Relaxed structures from a DFT study of an O vacancy in amorphous In-Ga-Zn oxide (In:Ga:Zn = 1:1:4)

They can include metastable forms and reference structures, such as a clean host or a free molecule. Learned potentials proposed many of the starting structures, and made any amorphous part.

A periodic cell (Ga12In12O83Zn48, charge +2), relaxed in r2SCAN:
155
Lattice="12.5209 0 0 0 12.5209 0 0 0 12.5209" pbc="T T T"
O 5.95 4.524 0.167
Zn 11.927 8.076 0.169
Zn 7.699 10.661 0.242
Ga 7.378 7.704 0.349
Zn 11.216 2.063 0.374
O 8.667 9.02 0.43
O 3.06 3.53 0.459
O 5.05 0.958 0.589
Ga 3.365 1.682 0.664
In 9.793 5.317 0.65
O 5.779 8.532 0.7
In 2.119 9.369 0.911
O 8.417 3.787 0.972
O 0.289 2.787 1.205
O 0.756 5.501 1.39
O 8.176 6.512 1.577
In 0.576 0.1 1.861
O 12.47 8.544 1.926
In 9.27 0.029 2.035
Zn 6.248 0.454 1.997
O 7.462 11.363 2.016
O 11.127 11.385 2.009
In 6.643 4.822 2.115
O 2.478 1.124 2.222
O 10.511 1.711 2.199
O 2.947 8.018 2.237
O 1.822 10.988 2.152
Ga 12.353 4.226 2.353
Zn 1.366 6.96 2.476
O 10.632 4.839 2.568
Zn 8.965 2.973 2.73
In 4.967 8.378 2.65
Ga 11.418 9.759 2.805
O 7.808 1.338 2.897
Zn 8.692 7.715 2.977
Zn 3.337 11.691 3.138
O 5.077 3.61 3.207
O 5.442 6.349 3.151
O 4.959 0.318 3.547
O 9.757 9.258 3.535
Zn 7.867 10.217 3.522
O 6.944 8.54 3.561
O 8.026 4.462 3.74
Zn 1.807 1.995 3.796
O 0.342 3.291 3.898
O 0.302 0.479 4.045
Zn 11.368 1.799 4.045
Ga 4.992 2.07 4.137
O 0.518 6.429 4.118
O 4.499 10.027 4.09
Zn 4.364 5.141 4.232
Zn 9.761 5.356 4.267
O 12.321 9.951 4.401
Zn 8.159 0.988 4.842
Zn 6.701 7.053 4.769
Zn 5.649 11.448 4.85
O 9.752 2.183 4.916
Zn 0.394 8.142 4.907
O 7.579 11.483 4.918
O 8.941 7.047 4.97
Ga 0.72 11.416 5.003
O 2.546 11.617 5.005
O 3.311 2.108 5.156
O 6.396 2.231 5.35
Zn 7.058 4.071 5.379
In 0.506 4.789 5.377
O 2.816 4.918 5.417
Zn 10.096 8.786 5.451
O 5.755 5.553 5.718
Zn 3.289 9.799 5.659
O 10.939 4.878 5.824
O 1.972 8.428 6.023
Zn 3.293 0.37 6.248
Zn 9.842 3.335 6.442
Ga 2.793 3.352 6.454
Zn 2.545 6.633 6.519
O 11.589 7.975 6.458
O 5.172 0.008 6.589
O 0.947 3.108 6.793
O 8.256 4.545 6.835
Zn 8.406 6.469 6.819
O 0.575 10.941 6.812
Zn 8.06 11.16 6.785
O 8.101 0.647 6.885
O 9.815 10.232 6.867
Ga 6.397 1.342 7.012
O 6.877 7.676 7.052
O 0.891 5.833 7.301
Ga 5.59 6.365 7.386
In 11.274 6.176 7.468
Zn 0.693 8.74 7.59
O 3.533 10.331 7.629
Ga 11.404 11.055 7.597
O 11.397 0.349 7.727
O 3.954 7.016 7.694
Zn 0.446 1.437 7.828
O 2.327 0.751 7.864
O 6.763 10.655 8.13
Zn 9.568 0.856 8.162
O 3.243 3.612 8.209
O 6.252 2.588 8.281
O 9.723 2.759 8.29
Zn 1.956 11.336 8.251
Zn 5.009 11.445 8.319
O 9.516 6.908 8.404
Zn 9.932 8.89 8.471
Zn 7.855 3.623 8.552
Zn 3.604 8.658 8.7
Zn 6.788 8.767 8.678
In 1.139 4.296 8.786
O 11.726 9.629 8.755
O 6.172 5.543 8.941
Zn 5.068 3.954 9.001
O 11.582 4.937 9.134
O 1.737 8.364 9.245
In 3.151 1.765 9.642
O 9.1 12.225 9.619
O 0.91 2.306 9.681
O 8.517 9.122 9.742
Zn 7.718 10.954 9.836
O 4.439 0.03 9.851
Zn 8.357 6.207 9.857
O 5.21 8.603 9.856
In 10.413 3.483 10.122
O 1.31 11.446 10.08
O 8.476 4.32 10.329
Zn 0.495 9.611 10.386
Zn 5.502 6.739 10.524
O 4.457 3.111 10.604
O 1.213 5.342 10.671
Zn 2.269 7.075 10.758
Zn 0.658 0.684 10.874
Zn 11.83 5.906 10.86
Ga 8.924 0.725 11.12
Zn 3.061 11.664 11.095
O 10.433 1.753 11.186
O 3.868 6.059 11.215
O 7.291 6.917 11.238
Zn 5.755 0.492 11.316
O 7.349 1.605 11.278
Zn 9.624 8.751 11.294
O 6.493 11.093 11.345
O 2.53 0.999 11.645
Zn 5.206 9.569 11.606
O 11.351 9.644 11.575
Zn 7.359 3.436 11.854
Ga 4.306 4.406 11.931
O 10.545 6.928 11.863
O 1.208 8.262 11.9
O 11.289 4.287 11.954
O 3.515 10.229 12.171
In 1.147 4.129 12.377
Zn 11.044 11.279 12.412
O 12.283 0.248 12.496
O 9.232 12.046 12.507

A periodic cell (Ga12In12O83Zn48, charge +2), relaxed in HSE06:
155
Lattice="12.5209 0 0 0 12.5209 0 0 0 12.5209" pbc="T T T"
O 5.948 4.514 0.18
Zn 11.936 8.098 0.179
Zn 7.71 10.667 0.248
Ga 7.373 7.704 0.337
Zn 11.231 2.088 0.368
O 8.658 9.017 0.417
O 3.079 3.52 0.458
O 5.046 0.948 0.592
Ga 3.365 1.671 0.658
In 9.791 5.335 0.666
O 5.783 8.536 0.706
In 2.169 9.363 0.893
O 8.413 3.815 0.977
O 0.288 2.84 1.189
O 0.774 5.52 1.4
O 8.171 6.523 1.569
In 0.59 0.058 1.866
In 9.28 0.042 2.019
Zn 6.249 0.449 2.004
O 12.443 8.535 1.95
O 7.488 11.373 2.018
O 11.123 11.384 2.019
In 6.637 4.833 2.114
O 1.844 10.969 2.128
O 2.452 1.124 2.199
O 10.502 1.725 2.185
O 2.961 8.025 2.233
Ga 12.352 4.254 2.349
Zn 1.352 6.991 2.489
O 10.645 4.885 2.567
In 4.974 8.37 2.646
Zn 8.94 2.967 2.711
Ga 11.41 9.761 2.819
O 7.821 1.324 2.894
Zn 8.678 7.727 2.974
O 5.445 6.351 3.148
O 5.087 3.61 3.219
Zn 3.345 11.646 3.157
O 4.95 0.324 3.546
O 9.752 9.26 3.544
Zn 7.869 10.224 3.523
O 6.934 8.55 3.56
O 8.022 4.457 3.728
Zn 1.799 1.999 3.774
O 0.34 3.308 3.887
O 0.3 0.471 4.027
Zn 11.37 1.811 4.017
Ga 4.984 2.07 4.143
O 0.544 6.436 4.144
O 4.495 10.021 4.095
Zn 4.366 5.138 4.234
Zn 9.752 5.347 4.271
O 12.317 9.955 4.407
Zn 8.168 0.985 4.843
Zn 6.71 7.058 4.769
O 9.766 2.165 4.926
Zn 0.381 8.145 4.936
Zn 5.643 11.456 4.853
O 7.571 11.479 4.922
O 8.923 7.04 4.964
Ga 0.711 11.421 5.005
O 2.535 11.61 5.008
O 3.3 2.113 5.151
O 6.391 2.226 5.346
Zn 7.049 4.069 5.365
In 0.5 4.788 5.375
O 2.808 4.913 5.419
Zn 10.086 8.776 5.455
O 5.757 5.561 5.712
Zn 3.276 9.795 5.673
O 10.941 4.879 5.829
O 1.956 8.429 6.048
Zn 3.293 0.375 6.237
Zn 9.845 3.327 6.442
Ga 2.77 3.35 6.449
Zn 2.528 6.622 6.524
O 11.569 7.955 6.477
O 5.17 0.013 6.589
O 0.931 3.107 6.782
O 8.254 4.533 6.817
Zn 8.407 6.455 6.823
O 0.566 10.96 6.808
Zn 8.06 11.163 6.784
O 8.1 0.646 6.887
O 9.817 10.229 6.869
Ga 6.4 1.34 7.003
O 6.886 7.666 7.06
O 0.881 5.807 7.312
Ga 5.587 6.371 7.374
In 11.277 6.151 7.475
Zn 0.688 8.725 7.611
O 3.53 10.338 7.637
Ga 11.403 11.05 7.596
O 11.398 0.338 7.737
O 3.96 7.04 7.655
Zn 0.447 1.435 7.829
O 2.335 0.755 7.857
O 6.767 10.654 8.135
Zn 9.574 0.858 8.162
O 3.219 3.606 8.2
Zn 1.95 11.349 8.243
O 6.249 2.584 8.266
O 9.721 2.761 8.296
Zn 5.011 11.447 8.316
O 9.527 6.888 8.401
Zn 7.852 3.616 8.536
Zn 9.943 8.874 8.455
Zn 3.6 8.656 8.69
Zn 6.791 8.77 8.679
In 1.127 4.278 8.795
O 11.734 9.629 8.75
O 6.139 5.539 8.925
Zn 5.053 3.939 8.979
O 11.581 4.921 9.143
O 1.741 8.349 9.262
In 3.148 1.762 9.639
O 9.091 12.24 9.624
O 0.927 2.295 9.669
O 8.539 9.112 9.736
O 4.443 0.041 9.846
Zn 7.738 10.943 9.832
Zn 8.359 6.207 9.865
O 5.208 8.598 9.851
In 10.387 3.488 10.129
O 1.317 11.446 10.079
O 8.461 4.319 10.313
Zn 0.503 9.614 10.389
Zn 5.489 6.732 10.506
O 4.439 3.117 10.59
O 1.206 5.317 10.684
Zn 2.257 7.06 10.771
Zn 0.67 0.679 10.887
Zn 11.819 5.876 10.877
Ga 8.932 0.731 11.123
Zn 3.069 11.669 11.079
O 10.439 1.759 11.18
O 3.865 6.05 11.228
O 7.279 6.918 11.23
Zn 5.766 0.489 11.32
O 7.361 1.605 11.301
Zn 9.64 8.752 11.301
O 6.512 11.091 11.343
O 2.537 1.001 11.635
Zn 5.221 9.573 11.6
O 11.363 9.658 11.579
Zn 7.368 3.441 11.862
Ga 4.318 4.397 11.927
O 10.559 6.934 11.879
O 1.22 8.27 11.919
O 11.234 4.291 11.962
O 3.529 10.236 12.154
In 1.192 4.162 12.408
Zn 11.054 11.293 12.418
O 12.296 0.261 12.519
O 9.244 12.053 12.506

A periodic cell (Ga12In12O83Zn48, charge +2), relaxed in r2SCAN:
155
Lattice="12.5209 0 0 0 12.5209 0 0 0 12.5209" pbc="T T T"
Zn 11.159 2.141 0.21
O 5.913 4.436 0.179
Zn 7.776 10.703 0.219
Ga 7.465 7.688 0.275
O 8.69 9.035 0.279
O 3.043 3.655 0.538
In 9.842 5.35 0.559
O 5.829 8.448 0.609
O 5.306 1.084 0.673
Ga 3.691 1.923 0.786
In 2.098 9.451 0.82
O 8.403 3.847 0.855
O 0.375 2.722 1.101
O 0.79 5.482 1.161
In 1.063 0.576 1.331
O 8.154 6.528 1.571
O 0.051 8.648 1.712
O 2.079 11.285 1.822
In 9.331 0.011 2.049
O 10.449 1.803 2.017
O 7.499 11.32 2.015
O 11 11.284 1.962
Zn 6.337 0.397 2.124
In 6.706 4.842 2.065
Ga 12.406 4.238 2.159
O 2.928 8.107 2.171
Zn 1.34 6.939 2.303
O 2.898 1.453 2.423
O 10.717 4.92 2.424
In 4.972 8.039 2.447
Zn 8.935 2.927 2.534
Ga 11.421 9.706 2.733
O 7.906 1.27 2.997
O 5.277 6.099 3.019
Zn 8.505 7.564 3.162
Zn 3.251 12.052 3.157
O 0.499 0.58 3.477
O 9.753 9.203 3.5
Zn 7.917 10.175 3.482
O 8.184 4.387 3.648
O 6.807 8.524 3.552
O 5.062 0.138 3.673
Zn 11.487 1.729 3.746
Zn 1.983 2.491 3.721
O 5.369 3.552 3.674
O 0.221 3.368 3.769
O 0.584 6.544 4.016
Zn 9.921 5.299 4.148
Ga 5.01 1.878 4.339
Zn 4.223 5.127 4.288
O 12.455 9.944 4.263
Ga 0.656 11.62 4.584
O 2.574 4.232 4.849
Zn 8.324 0.832 4.929
O 9.207 6.998 4.877
O 10.034 1.832 4.969
Zn 6.982 3.808 4.998
Zn 0.557 8.187 4.969
O 4.781 9.757 4.964
O 7.692 11.313 5.025
O 2.493 11.522 4.995
Zn 5.734 11.432 5.132
In 0.533 4.873 5.237
O 3.405 1.831 5.342
Zn 10.268 8.76 5.335
O 6.562 1.951 5.409
Zn 6.079 8.479 5.357
O 10.935 4.809 5.801
Zn 3.148 9.835 5.939
O 4.3 6.052 6.132
O 12.375 12.166 6.137
Zn 10.296 3.065 6.339
O 1.967 8.401 6.263
Zn 3.241 0.177 6.42
Ga 2.69 3.177 6.406
Zn 8.338 6.465 6.445
O 11.627 7.961 6.379
O 7.202 4.846 6.633
O 0.822 2.985 6.751
O 5.179 12.493 6.786
O 6.679 7.618 6.931
Zn 8.223 11.079 6.919
O 8.204 0.536 7
Zn 2.704 6.716 7.01
Ga 6.49 1.242 7.129
O 10.02 10.2 7.072
O 0.985 5.707 7.158
Ga 5.76 5.958 7.187
Zn 0.392 1.186 7.266
In 11.29 6.177 7.447
Ga 11.535 11.243 7.501
Zn 0.728 8.357 7.894
O 3.472 10.451 7.912
O 2.217 0.704 8
O 9.567 2.862 8.084
O 3.132 3.6 8.118
O 9.283 6.68 8.107
O 6.752 10.565 8.126
Zn 9.631 0.905 8.296
O 6.233 2.562 8.302
Zn 7.765 3.707 8.335
Zn 10.15 8.646 8.394
O 0.273 10.207 8.377
O 11.557 0.368 8.494
Zn 5.058 11.504 8.53
Zn 6.864 8.663 8.611
Zn 1.892 11.369 8.595
In 1.096 4.187 8.73
O 2.407 7.573 8.846
O 5.758 5.55 8.946
Zn 4.91 3.793 8.992
O 11.569 4.779 8.99
Zn 3.718 8.894 8.992
O 11.744 7.67 9.075
O 8.62 8.984 9.569
O 9.041 12.158 9.615
Zn 8.384 6.262 9.751
Zn 7.771 10.803 9.825
In 2.929 1.673 9.908
O 5.362 8.569 9.858
O 4.378 0.079 10.038
In 10.299 3.562 10.041
O 8.354 4.342 10.143
O 0.996 2.543 10.187
Zn 12.417 0.69 10.41
Zn 11.882 6.233 10.435
Zn 0.379 9.89 10.424
O 1.283 11.667 10.408
O 1.162 5.395 10.555
Zn 5.507 6.71 10.556
O 4.263 3.134 10.657
Zn 2.289 7.006 10.756
O 10.469 1.699 10.874
Ga 8.91 0.714 11.074
O 7.373 1.656 11.167
O 7.339 6.817 11.201
Zn 9.658 8.688 11.181
O 6.538 11.096 11.318
Zn 5.814 0.521 11.354
O 3.902 6.183 11.411
Zn 2.999 11.772 11.441
O 11.275 9.739 11.463
O 1.2 8.426 11.614
Zn 5.292 9.592 11.611
Zn 7.326 3.48 11.751
O 10.577 6.902 11.782
O 11.19 4.126 11.928
O 3.489 10.046 11.903
Ga 4.252 4.487 11.967
O 2.573 1 12.136
In 1.097 3.969 12.083
O 12.164 0.354 12.362
Zn 11.968 8.092 12.505
Zn 11.058 11.306 12.49
O 9.217 12.121 12.499

A periodic cell (Ga12In12O83Zn48, charge +2), relaxed in HSE06:
155
Lattice="12.5209 0 0 0 12.5209 0 0 0 12.5209" pbc="T T T"
Zn 11.164 2.144 0.206
O 5.914 4.407 0.183
Ga 7.478 7.677 0.239
Zn 7.775 10.699 0.23
O 8.684 9.031 0.25
O 3.049 3.643 0.522
In 9.86 5.354 0.556
O 5.844 8.428 0.58
O 5.288 1.072 0.689
Ga 3.679 1.912 0.794
O 8.417 3.871 0.841
In 2.107 9.455 0.842
O 0.373 2.728 1.092
O 0.812 5.468 1.171
In 1.054 0.571 1.342
O 8.156 6.534 1.551
O 0.048 8.659 1.725
O 2.073 11.289 1.823
In 9.322 0.016 2.036
O 10.439 1.802 2.007
In 6.728 4.856 2.037
O 7.502 11.324 2.018
O 10.963 11.274 1.969
Zn 6.325 0.39 2.143
Ga 12.403 4.237 2.15
O 2.941 8.102 2.164
Zn 1.338 6.94 2.308
O 2.867 1.458 2.423
O 10.73 4.942 2.412
In 4.977 7.99 2.38
Zn 8.917 2.917 2.51
Ga 11.411 9.71 2.741
O 7.911 1.259 2.99
O 5.283 6.075 2.979
Zn 8.476 7.578 3.149
Zn 3.227 12.066 3.178
O 0.467 0.55 3.463
O 6.766 8.525 3.533
O 9.74 9.201 3.495
Zn 7.892 10.177 3.489
O 8.175 4.381 3.62
O 5.047 0.155 3.689
Zn 11.484 1.734 3.732
Zn 2.003 2.546 3.707
O 5.354 3.548 3.706
O 0.219 3.378 3.761
O 0.598 6.557 4.028
Zn 9.912 5.296 4.134
Zn 4.231 5.128 4.286
O 12.439 9.946 4.27
Ga 5.01 1.88 4.375
Ga 0.639 11.622 4.594
O 2.558 4.24 4.841
Zn 8.334 0.835 4.932
O 9.184 6.988 4.853
O 10.043 1.83 4.973
Zn 6.977 3.81 4.979
Zn 0.55 8.194 4.993
O 4.783 9.786 5.032
O 7.688 11.316 5.03
O 2.474 11.535 5.011
In 0.522 4.884 5.223
Zn 5.732 11.45 5.155
Zn 6.049 8.467 5.343
Zn 10.259 8.732 5.314
O 3.403 1.85 5.36
O 6.575 1.949 5.412
O 10.937 4.817 5.792
Zn 3.133 9.849 5.956
O 4.313 6.075 6.111
O 12.383 12.159 6.158
Zn 10.311 3.07 6.336
O 1.963 8.402 6.28
Zn 3.241 0.198 6.432
Ga 2.663 3.193 6.402
Zn 8.336 6.468 6.44
O 11.6 7.948 6.383
O 7.201 4.849 6.614
O 0.811 2.98 6.761
O 5.179 12.518 6.805
O 6.679 7.617 6.921
Zn 8.231 11.089 6.922
O 8.211 0.541 7.006
Zn 2.696 6.702 6.999
Ga 6.506 1.248 7.131
O 0.975 5.694 7.145
O 10.028 10.211 7.085
Ga 5.766 5.96 7.171
Zn 0.403 1.178 7.287
In 11.3 6.164 7.45
Ga 11.543 11.236 7.514
Zn 0.734 8.347 7.914
O 3.466 10.46 7.932
O 2.229 0.716 8.025
O 9.582 2.861 8.082
O 3.119 3.664 8.087
O 9.296 6.664 8.09
O 6.759 10.578 8.135
Zn 9.64 0.905 8.304
O 6.242 2.568 8.297
Zn 7.776 3.703 8.326
Zn 10.157 8.633 8.368
O 0.278 10.199 8.392
O 11.564 0.355 8.508
Zn 5.055 11.51 8.535
Zn 6.861 8.677 8.597
Zn 1.888 11.38 8.605
In 1.103 4.185 8.735
O 2.417 7.554 8.85
O 5.748 5.542 8.921
Zn 4.894 3.783 8.965
O 11.58 4.765 8.987
Zn 3.716 8.882 8.967
O 11.745 7.647 9.069
O 8.633 8.97 9.557
O 9.034 12.171 9.623
Zn 8.398 6.252 9.738
O 5.356 8.566 9.842
Zn 7.789 10.793 9.825
In 2.927 1.659 9.95
In 10.308 3.558 10.036
O 4.374 0.078 10.059
O 8.374 4.337 10.131
O 1.012 2.545 10.19
Zn 12.43 0.689 10.423
Zn 11.881 6.216 10.436
Zn 0.389 9.893 10.441
O 1.293 11.662 10.421
Zn 5.503 6.703 10.525
O 4.242 3.142 10.635
O 1.164 5.381 10.561
Zn 2.294 6.991 10.765
O 10.46 1.709 10.88
Ga 8.907 0.718 11.079
O 7.373 1.651 11.188
O 7.34 6.805 11.176
Zn 9.678 8.692 11.173
O 6.549 11.085 11.317
Zn 5.82 0.508 11.376
O 3.915 6.17 11.415
O 11.285 9.746 11.472
Zn 3.003 11.764 11.453
O 1.221 8.432 11.633
Zn 5.291 9.589 11.596
Zn 7.342 3.483 11.742
O 10.595 6.903 11.795
O 11.19 4.136 11.916
Ga 4.261 4.474 11.96
O 3.511 10.061 11.967
O 2.566 0.996 12.145
In 1.108 3.97 12.09
O 12.167 0.352 12.373
Zn 11.98 8.112 12.511
Zn 11.049 11.31 12.503
O 9.212 12.126 12.5

A periodic cell (Ga12In12O83Zn48), relaxed in r2SCAN:
155
Lattice="12.5209 0 0 0 12.5209 0 0 0 12.5209" pbc="T T T"
Zn 11.051 11.149 0.027
O 5.97 4.467 0.132
Ga 7.57 7.696 0.197
Zn 11.953 8.16 0.189
O 8.811 9.051 0.195
Zn 7.731 10.63 0.198
Zn 11.238 1.956 0.264
O 3.048 3.667 0.439
O 5.986 8.543 0.525
O 5.296 1.136 0.591
In 9.92 5.321 0.605
Ga 3.661 1.93 0.757
O 8.454 3.853 0.937
O 0.434 2.554 1.098
In 2.741 9.298 1.119
In 1.2 0.383 1.289
O 0.743 5.305 1.337
O 8.253 6.551 1.524
In 9.239 0.017 1.996
In 6.687 4.847 2.041
O 2.102 11.098 1.989
O 7.414 11.319 1.966
O 10.886 11.251 2.004
Zn 6.229 0.389 2.068
O 10.432 1.782 2.055
O 11.58 8.193 2.057
Ga 12.382 3.939 2.206
O 2.867 1.359 2.327
In 4.981 8.322 2.415
O 10.815 4.958 2.544
Zn 0.105 6.661 2.495
Zn 8.909 2.918 2.659
O 7.814 1.272 2.928
Ga 11.154 9.737 2.925
O 5.382 6.306 3.015
Zn 8.613 7.755 2.955
O 5.119 3.544 3.216
O 0.411 0.556 3.406
Zn 3.384 11.533 3.378
O 6.798 8.553 3.488
O 5.003 0.218 3.643
Zn 7.644 10.278 3.563
O 8.034 4.402 3.662
O 9.487 9.369 3.695
Zn 1.82 2.015 3.754
Zn 11.38 1.634 3.88
O 0.335 3.279 3.875
Ga 4.913 1.991 4.134
Zn 4.323 5.089 4.133
Zn 9.749 5.308 4.195
O 0.561 6.613 4.306
O 12.366 10.012 4.297
O 4.395 10.079 4.441
Ga 0.533 11.689 4.637
O 9.817 2.124 4.822
O 8.775 6.958 4.835
Zn 6.587 7.106 4.759
Zn 8.182 0.969 4.864
O 7.533 11.487 5.025
Zn 5.597 11.43 5.116
O 3.282 2.062 5.213
Zn 6.964 4.011 5.245
Zn 0.283 8.308 5.195
O 2.306 11.669 5.157
O 6.354 2.162 5.343
In 0.444 4.806 5.329
O 2.777 4.906 5.336
Zn 9.821 8.732 5.466
O 5.684 5.518 5.636
O 10.892 4.904 5.797
O 12.033 0.005 5.94
Zn 3.115 9.852 5.892
Zn 9.864 3.289 6.348
O 1.867 8.434 6.293
Zn 3.19 0.369 6.407
Ga 2.76 3.377 6.428
Zn 2.534 6.618 6.433
O 11.25 7.988 6.395
O 5.099 0.06 6.74
O 8.182 4.362 6.706
Zn 8.344 6.279 6.666
O 0.914 3.1 6.752
O 8.162 0.7 6.915
O 6.839 7.602 6.891
Zn 8.134 11.219 6.88
Ga 6.412 1.341 7.027
O 9.903 10.341 7.008
Zn 0.358 1.306 7.296
O 0.9 5.815 7.258
Ga 5.542 6.312 7.329
Ga 11.469 11.353 7.299
In 11.279 6.198 7.515
O 3.937 7.044 7.63
O 0.359 10.346 7.74
O 3.511 10.396 7.806
O 2.163 0.747 8.014
Zn 0.809 8.484 8.063
O 6.747 10.647 8.113
O 9.817 2.762 8.223
O 3.226 3.649 8.163
O 9.34 6.72 8.232
Zn 9.642 0.88 8.255
O 6.3 2.527 8.348
Zn 10.183 8.725 8.31
O 11.604 0.335 8.499
Zn 7.923 3.543 8.495
Zn 6.947 8.715 8.491
Zn 1.883 11.302 8.459
Zn 5.009 11.491 8.464
Zn 3.732 8.654 8.743
In 1.203 4.368 8.823
O 6.125 5.476 8.871
Zn 5.042 3.845 8.973
O 11.634 4.858 9.11
O 11.768 7.766 9.053
O 8.7 9.073 9.548
O 2.012 8.456 9.639
O 9.055 12.175 9.574
Zn 8.386 6.102 9.743
O 5.426 8.544 9.74
Zn 7.784 10.815 9.808
In 2.943 1.741 9.883
O 4.386 0.114 9.967
In 10.499 3.483 10.119
O 1.098 2.742 10.212
O 8.524 4.231 10.272
O 1.327 11.519 10.311
Zn 12.324 0.324 10.401
Zn 11.934 6.374 10.443
Zn 5.604 6.707 10.452
O 4.38 3.126 10.617
O 1.208 5.562 10.678
Zn 0.917 9.66 10.793
O 10.577 1.587 10.949
Ga 8.961 0.678 11.07
Zn 2.345 7.126 11.07
Zn 9.817 8.682 11.096
O 7.441 1.633 11.214
O 7.402 6.783 11.17
Zn 5.827 0.55 11.293
O 3.995 6.17 11.306
O 6.55 11.128 11.277
Zn 3.065 11.756 11.31
Zn 5.337 9.554 11.448
O 11.523 9.662 11.462
Zn 7.419 3.451 11.818
O 10.655 6.885 11.825
Ga 4.31 4.473 11.91
O 3.573 10.079 11.905
O 11.266 4.033 12.047
O 2.592 0.957 12.063
In 1.062 3.983 12.112
O 12.239 0.15 12.381
O 1.35 8.328 12.378
O 9.244 12.038 12.468

A periodic cell (Ga12In12O83Zn48), relaxed in HSE06:
155
Lattice="12.5209 0 0 0 12.5209 0 0 0 12.5209" pbc="T T T"
O 5.968 4.441 0.139
Zn 11.059 11.154 0.055
Ga 7.588 7.684 0.167
Zn 11.964 8.166 0.201
O 8.812 9.045 0.17
Zn 7.737 10.624 0.202
Zn 11.249 1.96 0.264
O 3.049 3.665 0.423
O 6.006 8.525 0.497
O 5.281 1.126 0.598
In 9.939 5.32 0.608
Ga 3.656 1.932 0.758
O 8.465 3.873 0.922
O 0.429 2.576 1.095
In 2.76 9.32 1.124
In 1.211 0.387 1.3
O 0.753 5.321 1.337
O 8.258 6.552 1.504
In 9.229 0.016 1.984
O 10.418 1.771 2.041
In 6.693 4.85 2.025
O 2.114 11.103 1.995
O 10.858 11.246 2.024
O 7.417 11.319 1.963
Zn 6.219 0.383 2.079
O 11.633 8.213 2.072
Ga 12.393 3.962 2.202
O 2.845 1.382 2.319
In 4.99 8.269 2.347
O 10.816 4.952 2.535
Zn 0.166 6.685 2.51
Zn 8.893 2.91 2.627
O 7.82 1.26 2.92
Ga 11.149 9.736 2.937
O 5.371 6.285 2.96
Zn 8.584 7.745 2.95
O 5.125 3.536 3.232
O 0.406 0.556 3.41
Zn 3.379 11.5 3.416
O 6.77 8.548 3.469
O 4.988 0.228 3.646
O 8.03 4.396 3.636
Zn 7.635 10.271 3.556
O 9.48 9.351 3.685
Zn 11.374 1.651 3.849
Zn 1.812 2.016 3.761
O 0.335 3.295 3.866
Zn 4.32 5.09 4.111
Ga 4.905 1.991 4.15
Zn 9.745 5.296 4.187
O 0.563 6.612 4.33
O 12.35 10.021 4.31
O 4.384 10.096 4.495
Ga 0.522 11.697 4.646
O 9.824 2.11 4.827
O 8.764 6.949 4.825
Zn 6.581 7.143 4.777
Zn 8.185 0.97 4.86
O 7.525 11.478 5.019
Zn 5.59 11.449 5.133
O 3.276 2.071 5.222
Zn 6.951 4.017 5.216
Zn 0.269 8.313 5.216
O 2.286 11.68 5.178
O 6.351 2.162 5.345
In 0.43 4.802 5.331
O 2.769 4.913 5.319
Zn 9.811 8.712 5.453
O 5.685 5.544 5.61
O 10.889 4.909 5.8
Zn 3.101 9.856 5.926
O 12.038 12.517 5.96
Zn 9.861 3.288 6.342
O 1.844 8.44 6.315
Zn 3.185 0.382 6.419
Ga 2.741 3.396 6.417
Zn 2.513 6.621 6.426
O 11.227 7.975 6.405
O 0.906 3.095 6.735
O 8.171 4.35 6.683
Zn 8.344 6.262 6.661
O 5.096 0.076 6.755
O 8.158 0.698 6.913
O 6.847 7.598 6.889
Zn 8.134 11.222 6.871
Ga 6.417 1.347 7.024
O 9.906 10.347 7.006
Zn 0.362 1.302 7.307
O 0.893 5.794 7.259
Ga 5.534 6.322 7.309
Ga 11.469 11.35 7.309
In 11.285 6.187 7.523
O 3.942 7.077 7.58
O 0.342 10.345 7.786
O 3.503 10.407 7.832
O 2.166 0.756 8.034
O 3.211 3.687 8.14
Zn 0.803 8.486 8.091
O 6.751 10.651 8.114
O 9.82 2.762 8.221
O 9.348 6.695 8.22
Zn 9.643 0.882 8.256
O 6.302 2.527 8.344
Zn 10.187 8.71 8.287
O 11.603 0.329 8.508
Zn 7.926 3.536 8.477
Zn 6.943 8.723 8.486
Zn 1.871 11.312 8.473
Zn 5.008 11.498 8.467
Zn 3.723 8.65 8.74
In 1.212 4.372 8.832
O 6.095 5.478 8.843
Zn 5.028 3.836 8.948
O 11.642 4.839 9.108
O 11.76 7.744 9.055
O 8.717 9.064 9.538
O 9.051 12.19 9.58
Zn 8.398 6.091 9.738
O 2.016 8.444 9.657
O 5.422 8.541 9.732
Zn 7.803 10.81 9.797
In 2.945 1.739 9.908
O 4.387 0.125 9.978
In 10.498 3.477 10.115
O 1.125 2.76 10.217
O 8.531 4.221 10.254
O 1.331 11.514 10.331
Zn 12.322 0.302 10.413
Zn 11.929 6.351 10.448
Zn 5.6 6.702 10.43
O 4.364 3.14 10.599
O 1.21 5.556 10.684
Zn 0.938 9.656 10.817
O 10.578 1.593 10.954
Ga 8.967 0.678 11.077
O 7.401 6.771 11.149
Zn 2.346 7.116 11.095
Zn 9.844 8.694 11.089
O 7.451 1.626 11.237
Zn 5.839 0.541 11.309
O 4.006 6.168 11.318
O 6.568 11.119 11.271
Zn 3.074 11.762 11.31
Zn 5.343 9.556 11.44
O 11.539 9.668 11.484
Zn 7.43 3.453 11.81
O 10.671 6.883 11.842
Ga 4.315 4.47 11.906
O 3.589 10.093 11.922
O 11.27 4.046 12.03
O 2.589 0.959 12.07
In 1.068 3.987 12.114
O 12.25 0.152 12.402
O 1.372 8.332 12.406
O 9.252 12.038 12.47
